Relaxed structures from a DFT study of an O vacancy near the interface of amorphous HfO2 on amorphous InGa3Zn2O8

They can include metastable forms and reference structures, such as a clean host or a free molecule. Learned potentials proposed many of the starting structures, and made any amorphous part.

A periodic cell (Ga60Hf80In20O319Zn40), relaxed in HSE06:
519
Lattice="11 11 0 -11 11 0 0 0 25.96" pbc="T T T"
O -4.729 8.389 0.013
O 6.231 8.428 0.013
Ga 0.84 15.841 0.133
Ga 0.857 4.855 0.181
O 0.636 1.346 0.398
O 0.633 12.35 0.37
Ga -9.213 9.357 0.557
Ga 1.793 9.369 0.56
O 4.483 5.756 0.737
O -6.715 10.988 0.659
O 4.278 10.992 0.664
O 4.509 16.746 0.724
O 0.501 8.079 0.838
O 0.446 19.111 0.847
O -0.742 5.848 0.95
O -7.574 8.459 0.896
O 3.424 8.464 0.918
O -0.733 16.841 0.906
Zn -6.243 12.892 0.988
Zn 4.763 12.889 0.991
In -1.249 2.432 1.112
In -1.248 13.441 1.085
O -3.308 9.983 1.299
O 7.723 9.951 1.288
O 1.814 16.506 1.62
O 1.812 5.512 1.671
O -3.823 5.851 1.709
Zn 7.297 11.834 1.69
Zn -3.715 11.869 1.694
O -3.826 16.845 1.677
Zn -3.936 7.966 1.786
Zn 7.064 7.963 1.758
In -1.236 9.816 1.834
In 9.788 9.786 1.817
O 1.023 10.377 1.946
O -9.953 10.373 1.952
Ga -6.513 9.776 2.091
Ga 4.492 9.771 2.087
Ga -9.596 12.287 2.148
Ga 1.396 12.292 2.124
O -4.79 13.628 2.132
O 6.215 13.615 2.141
Zn -5.316 15.59 2.057
Zn 5.7 15.572 2.08
O -7.849 13.025 2.192
O 3.143 13.031 2.18
Ga 0.503 17.763 2.235
Ga 0.499 6.776 2.267
O -1.995 7.798 2.345
O 0.589 3.021 2.406
O 0.579 14.022 2.385
In 3.458 17.759 2.431
O -2.007 18.761 2.351
Ga -2.111 5.606 2.533
In 3.45 6.769 2.458
O 9.347 11.843 2.472
O -1.659 11.867 2.466
O -2.099 14.735 2.531
Ga -2.12 16.625 2.523
O -2.099 3.72 2.556
Zn 2.611 3.844 2.703
Zn 2.601 14.85 2.68
O -5.796 8.077 2.854
O 5.208 8.074 2.861
O 5.773 11.044 2.972
O -5.239 11.057 2.983
O 1.718 18.836 3.119
O 1.705 7.853 3.151
O 4.219 4.912 3.369
O 4.212 15.913 3.358
O -0.415 5.79 3.549
O -7.664 10.159 3.479
O 3.332 10.171 3.467
O -0.414 16.791 3.521
Zn -3.46 13.903 3.599
Zn 7.545 13.865 3.617
Ga -9.495 9.639 3.725
Ga 1.5 9.662 3.729
Zn -6.959 12.005 3.713
Zn 4.037 12.01 3.699
Ga 0.154 4.067 3.894
Ga 0.144 15.067 3.876
O -0.72 9.644 3.979
O -0.709 20.622 3.964
O -9.834 11.744 4.087
O 1.163 11.753 4.08
O -2.819 6.053 4.292
O -2.818 17.036 4.297
In -1.969 7.962 4.492
Ga -4.265 10.648 4.463
Ga 6.738 10.643 4.461
In -0.922 11.793 4.501
In 10.081 11.775 4.499
O 1.88 15.284 4.546
In -1.965 18.949 4.491
O 1.888 4.277 4.571
Ga -5.578 7.871 4.707
Ga 5.435 7.87 4.71
O -3.926 8.881 4.673
O 7.084 8.879 4.684
O 3.466 6.898 4.882
O -2.978 11.944 4.947
O 8.019 11.952 4.94
O 3.468 17.9 4.88
O -0.755 2.952 5.038
O -0.762 13.964 5.032
O -4.394 14.559 5.097
O 6.598 14.571 5.087
Ga 3.445 16.054 5.149
Ga 3.455 5.053 5.16
O -7.321 12.951 5.29
O 3.678 12.955 5.278
Ga -3.786 5.195 5.55
O 1.603 9.302 5.584
Ga -3.786 16.187 5.56
O 1.597 20.28 5.578
O -5.104 6.44 5.716
O 5.896 6.434 5.718
O -5.139 11.231 5.973
O 5.86 11.23 5.967
In -9.104 12.239 6.023
In 1.899 12.241 6.02
Ga 2.752 8.026 6.123
Ga 2.755 19.019 6.129
Zn -5.935 13.899 6.174
Zn 5.061 13.907 6.164
O -6.436 8.688 6.337
O 4.565 8.688 6.334
O -1.28 7.899 6.447
O -1.281 18.892 6.449
O -0.206 0.312 6.558
O -0.203 11.326 6.562
Zn 0.003 9.321 6.684
Zn 0.006 20.308 6.69
Ga -0.557 3.393 6.804
O 4.073 4.527 6.834
Ga -3.561 12.091 6.761
Ga 7.434 12.091 6.759
Ga -0.555 14.397 6.801
O 4.062 15.531 6.825
Ga -6.267 10.372 7.109
Ga 4.734 10.372 7.105
O 1.039 2.621 7.325
O -0.459 5.139 7.288
O -3.054 5.185 7.267
O 1.05 13.638 7.313
O -0.462 16.141 7.29
O -3.057 16.181 7.278
Zn -5.343 7.234 7.414
Zn 5.653 7.231 7.416
O -7.983 10.991 7.385
O 3.023 11 7.386
O -1.917 2.324 7.573
Ga -1.878 6.609 7.614
O -4.679 13.314 7.577
O -1.911 13.328 7.578
O 6.314 13.317 7.566
Ga -1.881 17.607 7.62
O 2.047 7.424 7.707
O 2.045 18.423 7.712
O -2.701 10.76 7.791
O 8.296 10.759 7.786
O -3.6 7.645 8.232
O 7.399 7.644 8.229
Ga -1.096 11.648 8.2
Ga 9.902 11.647 8.192
Zn 0.925 5.893 8.273
Zn 0.924 16.891 8.277
O -5.228 10.388 8.605
O 5.773 10.391 8.601
In -3.316 3.605 8.672
O 0.409 9.802 8.661
In -3.311 14.601 8.686
O 0.411 20.795 8.665
Ga 4.212 4.667 8.769
Ga 4.21 15.671 8.761
O -6.456 6.657 8.889
O 4.544 6.656 8.892
Ga -3.555 9.412 8.856
Ga 7.442 9.411 8.851
Ga -8.801 10.333 8.905
Ga 2.199 10.339 8.901
Zn 1.782 2.652 9.023
Zn 1.776 13.659 9.021
O -0.802 6.893 9.205
Zn -5.52 12.529 9.188
Zn 5.468 12.538 9.18
O -7.227 13.875 9.155
O 3.77 13.882 9.153
O -0.803 17.89 9.213
Ga 2.849 7.39 9.445
Ga 2.849 18.387 9.448
O 2.37 5.463 9.594
O -7.546 9.173 9.59
O 3.453 9.177 9.587
O -4.986 15.637 9.56
O 6.013 15.64 9.551
O 2.37 16.463 9.597
Ga -0.276 8.688 10.01
O -9.043 11.774 9.976
O 1.95 11.781 9.967
O -1.099 11.989 10.031
O 9.904 11.988 10.024
Ga -0.276 19.684 10.014
O -2.051 9.315 10.124
O 8.947 9.318 10.122
O -3.821 13.057 10.107
O 7.176 13.057 10.088
In -4.676 6.642 10.191
In 6.322 6.64 10.192
O -2.134 4.159 10.436
O -4.57 8.837 10.485
O 6.423 8.832 10.478
O -2.135 15.159 10.454
O 1.336 7.829 10.6
O 1.338 18.822 10.606
Ga -1.445 5.865 10.672
Ga -6.135 9.881 10.678
Ga 4.863 9.886 10.677
Ga -1.444 16.865 10.685
O 1.126 3.148 10.76
O -6.171 11.7 10.775
O 4.822 11.705 10.768
O 1.124 14.152 10.762
Ga -2.684 11.944 11.028
Ga 8.309 11.94 11.005
Zn -10.519 11.443 11.129
Zn 0.483 11.448 11.131
O -2.852 6.855 11.167
In -7.68 12.998 11.205
In 3.311 12.999 11.205
O -2.854 17.857 11.168
Ga 1.846 4.809 11.399
Ga 1.843 15.81 11.402
Zn -3.748 14.482 11.581
Zn 7.254 14.479 11.562
O 3.536 4.021 11.694
O -0.024 5.325 11.685
Ga -3.039 8.807 11.68
Ga 7.952 8.809 11.672
O 3.528 15.018 11.705
O -0.023 16.328 11.7
O -5.9 6.669 11.875
O 5.098 6.67 11.876
O 0.092 9.604 11.853
O 0.095 20.597 11.851
In -0.707 3.145 12.031
In -0.707 14.153 12.053
O -3.272 10.686 12.225
O 7.692 10.691 12.198
O -6.47 9.37 12.392
O 4.532 9.376 12.393
Ga 4.727 5.057 12.534
Ga 1.136 8.042 12.491
O -2.63 13.107 12.518
O 8.383 13.101 12.491
Ga 4.729 16.054 12.53
Ga 1.143 19.03 12.496
O 0.01 1.291 12.82
O 2.11 6.327 12.816
O -0.008 12.292 12.815
O 2.113 17.316 12.828
O 2.816 11.943 12.916
O -8.162 11.962 12.934
O -4.776 15.116 12.992
O 6.222 15.101 12.972
Zn -5.296 8.058 13.199
Zn 5.703 8.059 13.193
O 1.286 3.728 13.335
O -0.404 7.411 13.404
O -3.391 8.241 13.366
O 7.609 8.25 13.363
O 1.267 14.708 13.353
O -0.394 18.408 13.42
Zn -0.61 10.424 13.471
Zn 10.404 10.414 13.468
Zn -7.539 10.224 13.627
Zn 3.455 10.222 13.63
O -1.282 4.198 13.805
O -1.296 15.213 13.821
Hf 0.255 5.528 13.862
Hf 0.263 16.519 13.884
Hf 1.579 1.954 14.099
O 2.109 8.62 14.057
Hf -3.558 11.81 14.113
Hf 7.426 11.794 14.082
Hf 1.57 12.922 14.11
O 2.12 19.613 14.058
O 4.295 5.243 14.377
O 4.313 16.246 14.377
Zn -2.075 7.466 14.539
Zn -2.065 18.48 14.53
Hf 3.181 6.931 14.707
O 8.937 10.679 14.72
O -5.251 13.031 14.731
O 5.749 13.014 14.715
Hf 3.194 17.927 14.717
O -2.05 10.691 14.76
O -6.066 7.948 14.982
O 4.929 7.93 14.972
Hf 5.744 15.008 15.044
O -10.468 10.773 15.072
O 0.555 10.808 15.054
Hf -5.269 15.021 15.059
O -4.861 10.622 15.283
O 6.145 10.604 15.271
O 8.488 13.127 15.326
O 1.661 5.684 15.357
O -2.507 13.134 15.365
O 1.674 16.684 15.377
O -7.693 10.58 15.526
O 3.305 10.578 15.532
O 3.051 13.431 15.487
O -7.958 13.45 15.503
O -3.666 5.053 15.581
O -0.923 5.948 15.606
O -3.68 16.054 15.616
O -0.909 16.948 15.629
O 0.419 2.177 15.759
Hf -1.864 4.083 15.798
O 0.421 13.189 15.771
Hf -1.863 15.099 15.822
Hf 9.949 11.838 16.104
Hf -1.032 11.851 16.141
Hf -6.396 11.984 16.111
Hf 4.63 11.966 16.117
O -3.031 7.921 16.168
Hf -9.415 9.445 16.156
Hf 1.574 9.46 16.16
O -3.023 18.888 16.162
Hf 6.177 8.841 16.432
Hf -4.825 8.868 16.446
O 2.709 7.676 16.598
O 2.721 18.674 16.607
O 0 8.106 16.706
O 0.009 19.104 16.734
O -0.045 4.113 17.047
O 5.429 14.948 17.031
Hf 0.675 6.196 17.066
Hf 1.859 13.982 17.139
O -5.6 14.958 17.054
O -0.029 15.109 17.059
Hf 0.688 17.191 17.095
Hf 1.823 2.979 17.153
O -0.814 10.395 17.519
O 10.085 10.378 17.511
O -5.506 7.182 17.556
O 5.498 7.175 17.566
O -5.074 12.2 17.621
O 5.986 12.202 17.608
O -2.552 4.279 17.709
O -2.551 15.261 17.732
Hf -4.143 5.623 17.806
Hf -1.846 8.517 17.751
Hf -4.148 16.587 17.826
Hf -1.862 19.476 17.763
O -1.469 1.843 17.872
O -6.039 9.694 17.942
O -3.48 9.729 17.932
O 4.94 9.712 17.898
O 7.484 9.657 17.919
O 2.178 10.048 17.911
O -8.833 10.085 17.89
O -1.481 12.824 17.94
O -7.52 12.868 17.89
O 3.542 12.87 17.872
O 2.166 4.822 18.004
O 2.184 15.816 18.023
Hf -7.309 8.065 18.445
Hf 3.688 8.08 18.432
O 1.111 12.745 18.514
O 1.036 1.762 18.558
O -2.746 6.858 18.674
O -2.756 17.809 18.701
Hf -5.752 13.825 18.804
Hf 5.305 13.831 18.798
Hf -0.947 3.657 18.896
O -0.242 5.769 18.904
Hf -0.905 14.603 18.904
O -0.23 16.737 18.934
O 1.667 7.518 18.998
O 1.663 18.489 19.001
Hf 6.426 10.932 19.21
Hf -4.594 10.951 19.234
Hf 10.088 11.44 19.243
Hf -0.921 11.425 19.303
Hf -8.341 11.486 19.32
Hf 2.711 11.486 19.291
O 6.089 15.764 19.418
O -4.866 15.701 19.469
O -0.862 8.451 19.556
O -0.869 19.384 19.563
O 3.835 6.421 19.654
O 3.834 17.431 19.67
O -4.115 13.074 19.791
O 6.936 13.097 19.804
Hf 1.773 5.627 19.91
Hf 1.771 16.589 19.929
O -6.396 11.93 19.992
O 4.659 11.923 19.969
O -7.732 9.405 20.09
O 3.286 9.406 20.096
O 8.382 10.801 20.105
O -10.225 10.752 20.154
O 0.798 10.802 20.209
O -2.624 10.896 20.188
O 0.723 3.905 20.319
O -2.142 4.535 20.261
O 0.723 14.83 20.327
O -2.081 15.429 20.324
Hf -1.54 6.513 20.441
O -6.818 14.444 20.444
O 4.215 14.431 20.431
O -1.138 2.092 20.458
Hf 0.975 8.775 20.515
Hf -1.544 17.467 20.457
Hf 0.954 19.746 20.516
O 6.152 9.745 20.911
O -4.851 9.76 20.938
O -8.67 12.605 21.131
O 2.418 12.571 21.098
Hf 4.698 5.337 21.201
Hf 4.741 16.319 21.172
O 0.406 6.802 21.266
O -2.944 7.697 21.321
Hf -3.517 14.316 21.25
Hf 7.617 14.268 21.287
O 0.401 17.758 21.284
O -2.933 18.682 21.332
Hf 0.593 13.17 21.445
Hf 0.54 2.316 21.548
O 2.64 5.604 21.742
O 2.658 16.575 21.746
Hf -2.897 9.638 21.822
Hf 8.107 9.629 21.791
Hf -6.63 9.049 21.862
Hf 4.385 9.063 21.869
O -0.742 9.47 21.939
O -0.719 20.462 21.933
O -4.363 4.912 21.976
O -5.71 7.184 22.002
O 5.265 7.195 22.01
Hf -6.832 13.009 22.006
Hf 4.235 13.009 21.999
O -4.413 15.95 22.009
O 2.276 8.448 22.147
O 2.284 19.423 22.135
O -1.87 5.722 22.472
O -6.791 10.963 22.525
O 4.271 10.973 22.535
O -4.827 13.164 22.506
O 6.243 13.15 22.51
O -1.903 16.732 22.517
O -2.341 13.774 22.819
O -2.291 2.821 22.936
Hf -3.77 6.682 22.937
O -6.805 14.976 22.907
O 4.249 14.965 22.896
Hf -3.79 17.713 22.964
O 0.472 3.489 23.143
Hf 1.619 6.779 23.074
O 0.45 14.389 23.065
Hf 1.631 17.758 23.07
O 0.415 0.948 23.243
O 0.441 11.891 23.201
O 7.107 8.759 23.436
O -3.822 8.715 23.482
O -2.334 10.749 23.509
O 8.672 10.741 23.477
Hf -0.345 10.14 23.745
Hf -1.309 15.277 23.746
Hf -0.331 21.148 23.737
Hf -1.35 4.389 23.872
O 0.325 8.206 23.979
O -6.735 8.925 24.011
O 4.241 8.928 24.019
O -7.849 12.709 24.026
O 3.168 12.705 24.004
O 0.355 19.205 23.975
O 3.084 6.361 24.404
Hf -3.921 13.219 24.385
Hf 7.102 13.218 24.417
O 3.093 17.355 24.409
O 0.3 5.798 24.517
O -5.22 5.973 24.456
O 5.767 5.979 24.479
O 0.277 16.772 24.458
Hf -7.087 10.859 24.559
Hf 3.931 10.863 24.565
Hf 1.266 13.16 24.628
Hf 1.258 2.185 24.679
O -2.537 6.615 24.728
O -4.928 11.319 24.688
O 6.089 11.323 24.716
Hf 4.127 4.495 24.786
Hf 4.132 15.483 24.772
O -2.619 17.794 24.768
O -2.977 14.98 24.922
O -2.994 3.966 25.024
O -9.084 10.299 24.964
O 1.922 10.31 24.969
Hf -3.517 9.948 25.142
Hf 7.496 9.932 25.12
Hf -0.82 7.361 25.405
Hf -6.379 7.458 25.351
Hf 4.603 7.465 25.364
O -5.585 14.019 25.4
O 5.409 14.012 25.406
O 2.306 14.82 25.422
Hf -0.822 18.348 25.364
O -0.341 3.503 25.539
O 2.32 3.826 25.478
O -1.41 9.413 25.514
O -0.35 14.483 25.481
O -1.391 20.429 25.48
Zn -3.803 5.515 25.801
Zn -3.752 16.505 25.769
O 8.223 12.338 25.898
O -2.8 12.359 25.885
